Relaxed surfaces of Lu5Pb3Ge (C2/m)

Miller indices refer to the conventional cell with roughly a = 8.0 Å, b = 15.1 Å, c = 7.9 Å, beta = 91.7°. A slab's termination, or an adsorbate's site, needn't be the most stable one. Unless it was free, the lattice is the bulk crystal's, which may come from another functional.

A (010) slab (4 Ge, 20 Lu and 12 Pb atoms), relaxed in r2SCAN:
36
Lattice="7.9343 0 0 -0.256 7.9831 0 0 0 28.9822" pbc="T T F"
Pb 0 0 7.586
Pb 3.839 3.992 7.578
Lu 6.376 2.504 8.741
Lu 1.302 5.479 8.741
Lu 2.641 1.298 8.76
Lu 5.037 6.685 8.76
Lu 0 0 10.744
Ge 5.012 1.081 10.736
Pb 0.996 2.896 10.742
Lu 3.839 3.992 10.731
Pb 6.682 5.087 10.742
Ge 2.667 6.902 10.736
Lu 2.697 1.213 12.667
Lu 6.454 2.56 12.727
Lu 1.224 5.423 12.727
Lu 4.981 6.77 12.667
Pb 3.839 3.992 13.835
Pb 0 0 13.857
Pb 3.967 0 15.147
Pb -0.128 3.992 15.125
Lu 1.352 1.431 16.255
Lu 5.109 2.778 16.315
Lu 2.569 5.205 16.315
Lu 6.326 6.552 16.255
Pb 6.81 1.095 18.24
Ge 2.795 2.911 18.246
Lu -0.128 3.992 18.239
Ge 4.884 5.072 18.246
Pb 0.868 6.888 18.24
Lu 3.967 0 18.251
Lu 1.43 1.487 20.242
Lu 5.165 2.693 20.222
Lu 2.513 5.29 20.222
Lu 6.248 6.496 20.242
Pb 3.967 0 21.404
Pb -0.128 3.992 21.396

A (110) slab (8 Ge, 40 Lu and 24 Pb atoms), relaxed in r2SCAN:
72
Lattice="8.5037 0 0 0.2389 15.8667 0 0 0 29.3375" pbc="T T F"
Lu 2.197 12.228 7.824
Lu 4.495 6.769 8.222
Pb 2.701 1.1 8.288
Pb 2.614 9.275 8.338
Lu 5.119 14.475 8.279
Pb 7.261 5.127 8.463
Pb 7.798 12.462 8.714
Lu 5.146 10.882 9.249
Lu 4.871 3.068 9.267
Pb 6.68 0.596 9.652
Lu 0.98 6.933 9.74
Pb 6.706 8.192 9.651
Lu 1.08 14.935 9.741
Ge 3.253 5.373 10.221
Ge 3.475 13.264 10.189
Lu 1.514 2.938 10.703
Lu 1.6 10.872 10.866
Lu 3.79 0.302 11.155
Lu 3.84 8.217 11.185
Lu 6.09 5.42 11.38
Lu 6.388 13.4 11.364
Ge 4.297 3.083 12.178
Ge 4.48 11.028 12.156
Lu 6.876 9.529 12.531
Pb 1.012 0.26 12.593
Lu 6.746 1.636 12.557
Pb 1.13 8.205 12.619
Pb 8.427 4.161 13.13
Lu 2.66 5.432 13.07
Lu 2.835 13.373 13.121
Pb 8.596 12.098 13.228
Pb 5.155 7.104 13.697
Pb 5.327 15.034 13.675
Lu 3.202 1.695 14.375
Lu 3.358 9.654 14.401
Lu 5.653 4.268 14.661
Lu 5.839 12.197 14.677
Lu 8.133 6.811 14.937
Lu 8.29 14.77 14.963
Pb 6.337 9.362 15.64
Pb 6.165 1.431 15.662
Pb 2.896 4.367 16.11
Lu 0.153 3.092 16.217
Pb 3.065 12.305 16.208
Lu 0.328 11.033 16.268
Pb 1.738 0.339 16.744
Pb 1.858 8.261 16.718
Lu 4.616 6.936 16.806
Lu 4.746 14.83 16.78
Ge 7.012 5.438 17.182
Ge 7.195 13.382 17.159
Lu 5.104 3.066 17.974
Lu 5.402 11.046 17.958
Lu 7.463 0.297 18.182
Lu 7.651 8.249 18.153
Lu 1.388 5.593 18.471
Lu 1.475 13.527 18.634
Ge 8.017 3.201 19.149
Ge 8.239 11.092 19.117
Lu 1.908 1.53 19.596
Lu 2.008 9.532 19.597
Pb 4.573 0.003 19.685
Pb 4.785 8.273 19.687
Lu 6.346 5.583 20.088
Lu 6.621 13.397 20.07
Pb 3.694 4.004 20.624
Pb 4.231 11.339 20.875
Pb 0.374 7.19 21
Pb 0.288 15.366 21.049
Lu 6.373 1.99 21.058
Lu 6.997 9.697 21.116
Lu 0.792 4.237 21.513

A (131) slab (12 Ge, 60 Lu and 36 Pb atoms), relaxed in r2SCAN:
108
Lattice="11.4372 0 0 5.6081 22.3938 0 0 0 26.3798" pbc="T T F"
Lu 11.817 22.345 7.838
Lu 16.909 22.341 7.882
Lu 13.04 7.869 8.247
Lu 9.612 7.822 8.269
Lu 12.651 18.817 8.436
Lu 15.95 18.857 8.458
Ge 14.354 21.467 8.473
Pb 2.797 5.11 8.754
Ge 11.329 10.06 8.771
Pb 8.568 5 8.868
Pb 5.723 16.081 8.952
Pb 11.419 16.064 9.027
Pb 4.101 9.208 9.135
Pb 7.156 9.213 9.123
Lu 5.697 6.231 9.242
Pb 10.192 20.252 9.272
Lu 8.888 1.891 9.384
Lu 11.538 12.964 9.364
Pb 6.962 20.247 9.447
Pb 11.989 2.274 9.526
Lu 8.564 17.335 9.487
Pb 5.715 2.161 9.703
Lu 5.749 11.938 9.732
Lu 3.058 0.542 9.786
Pb 14.489 13.185 9.849
Pb 8.48 13.494 9.867
Lu 11.394 5.271 10.258
Lu 14.302 16.198 10.459
Ge 11.343 8.168 10.608
Ge 14.29 19.066 10.824
Lu 13.346 10.444 10.934
Lu 9.32 10.55 10.864
Lu 12.554 21.444 10.994
Lu 16.07 21.461 11.126
Lu 2.851 7.159 11.276
Lu 8.449 7.188 11.279
Lu 11.388 18.208 11.432
Lu 5.719 18.177 11.466
Lu 3.823 3.781 11.58
Lu 7.328 3.927 11.701
Lu 6.737 14.947 11.845
Lu 10.22 15.002 11.893
Ge 5.635 6.264 12.023
Lu 5.624 9.083 12.089
Ge 8.577 17.442 12.264
Lu 8.552 20.243 12.308
Pb 8.617 1.091 12.517
Pb 11.362 12.089 12.642
Pb 2.831 0.912 12.731
Lu 11.474 2.412 12.741
Pb 5.844 12.059 12.75
Lu 14.325 13.355 12.944
Pb 9.826 5.117 13.035
Pb 1.557 5.141 13.095
Pb 4.415 16.148 13.345
Pb 12.684 16.124 13.285
Lu 11.354 7.91 13.436
Pb 8.397 9.205 13.63
Lu 14.204 18.853 13.639
Pb 11.41 20.353 13.649
Pb 2.879 9.176 13.738
Pb 5.624 20.174 13.862
Lu 5.689 1.021 14.072
Ge 5.664 3.823 14.116
Lu 8.618 12.182 14.291
Ge 8.606 15.001 14.357
Lu 4.022 6.263 14.486
Lu 7.504 6.318 14.535
Lu 6.913 17.338 14.679
Lu 10.419 17.484 14.8
Lu 2.853 3.057 14.948
Lu 8.522 3.087 14.913
Lu 5.792 14.077 15.101
Lu 11.391 14.106 15.103
Lu 15.217 22.197 15.253
Lu 12.332 10.821 15.446
Lu 7.295 22.215 15.385
Lu 4.922 10.714 15.515
Ge 11.389 2.198 15.556
Ge 14.336 13.096 15.771
Lu 11.377 5.067 15.921
Lu 14.284 15.994 16.122
Pb 5.762 7.771 16.513
Pb 11.19 8.08 16.531
Lu 8.492 9.327 16.647
Lu 11.184 20.723 16.594
Pb 8.526 19.104 16.677
Pb 7.279 1.018 16.933
Lu 5.677 3.93 16.892
Pb 13.689 18.99 16.854
Lu 2.703 8.301 17.016
Lu 5.353 19.374 16.996
Pb 4.049 1.013 17.108
Lu 8.544 15.033 17.138
Pb 10.14 12.056 17.245
Pb 7.086 12.052 17.256
Pb 2.822 5.201 17.353
Pb 8.518 5.183 17.428
Pb 5.673 16.265 17.512
Ge 2.912 11.204 17.609
Pb 11.444 16.155 17.626
Lu 1.591 2.447 17.944
Lu 9.728 2.407 17.921
Ge 16.932 22.191 17.906
Lu 4.629 13.443 18.111
Lu 12.638 13.396 18.133
Lu 8.033 21.313 18.542
Lu 14.378 21.317 18.498
